Relaxed structures: Fm-3m TiN(100) on Fm-3m ErAs(100)

2 cells of TiN(100) on 1 of ErAs(100), with [010] along [011]; the film is strained by −4.1% and −4.1% in the plane and +1.6% along its normal. The learned potential PET-MAD placed the film on the substrate, for up to three pairs of terminations. DFT then relaxed up to 6 Å on each side of the interface, with the rest of the substrate held and the rest of the film rigid, and the same atoms of each slab alone.

The interface (5 As, 5 Er, 12 N and 12 Ti atoms), relaxed in r2SCAN+rVV10:
34
Lattice="4.0578 0 0 0 4.0578 0 0 0 38.4" pbc="T T F"
As 2.027 2.033 6.521
Er 4.054 0.005 6.669
As 4.054 0.002 9.504
Er 2.027 2.031 9.472
Er 0 0 12.394
As 2.029 2.029 12.394
Er 2.032 2.026 15.24
As 0.003 4.055 15.273
Er 0.009 4.051 18.101
As 2.036 2.023 18.21
N 0.014 4.047 20.681
Ti 0.014 2.018 20.872
Ti 2.043 4.047 20.872
N 2.043 2.018 21.058
Ti 0.014 4.047 22.901
N 0.015 2.018 23.027
N 2.043 4.047 23.027
Ti 2.043 2.018 23.125
Ti 0.015 2.018 25.216
N 0.015 4.047 25.192
Ti 2.044 4.047 25.216
N 2.044 2.018 25.264
N 0.015 2.017 27.377
Ti 2.043 2.018 27.408
Ti 0.015 4.047 27.408
N 2.044 4.046 27.377
Ti 0.012 2.015 29.515
N 2.042 2.015 29.535
N 0.013 4.044 29.535
Ti 2.041 4.044 29.515
Ti 2.043 2.016 31.556
Ti 0.014 4.045 31.556
N 0.014 2.018 31.787
N 2.043 4.047 31.787

The strained slab of Fm-3m TiN(100) alone (12 N and 12 Ti atoms), relaxed in r2SCAN+rVV10:
24
Lattice="4.0578 0 0 0 4.0578 0 0 0 24" pbc="T T F"
N 2.051 2.014 6.539
N 0.022 4.043 6.539
Ti 0.022 2.014 6.718
Ti 2.051 4.043 6.718
N 0.022 2.014 8.737
N 2.051 4.043 8.737
Ti 2.051 2.014 8.801
Ti 0.022 4.043 8.802
Ti 0.022 2.014 10.889
N 2.05 2.014 10.944
N 0.022 4.043 10.944
Ti 2.05 4.043 10.889
N 0.022 2.014 13.059
Ti 2.05 2.014 13.09
Ti 0.021 4.043 13.09
N 2.051 4.043 13.059
Ti 0.019 2.012 15.196
N 2.049 2.012 15.217
N 0.02 4.041 15.217
Ti 2.047 4.041 15.196
Ti 2.049 2.012 17.238
Ti 0.021 4.041 17.238
N 0.021 2.014 17.469
N 2.05 4.043 17.469
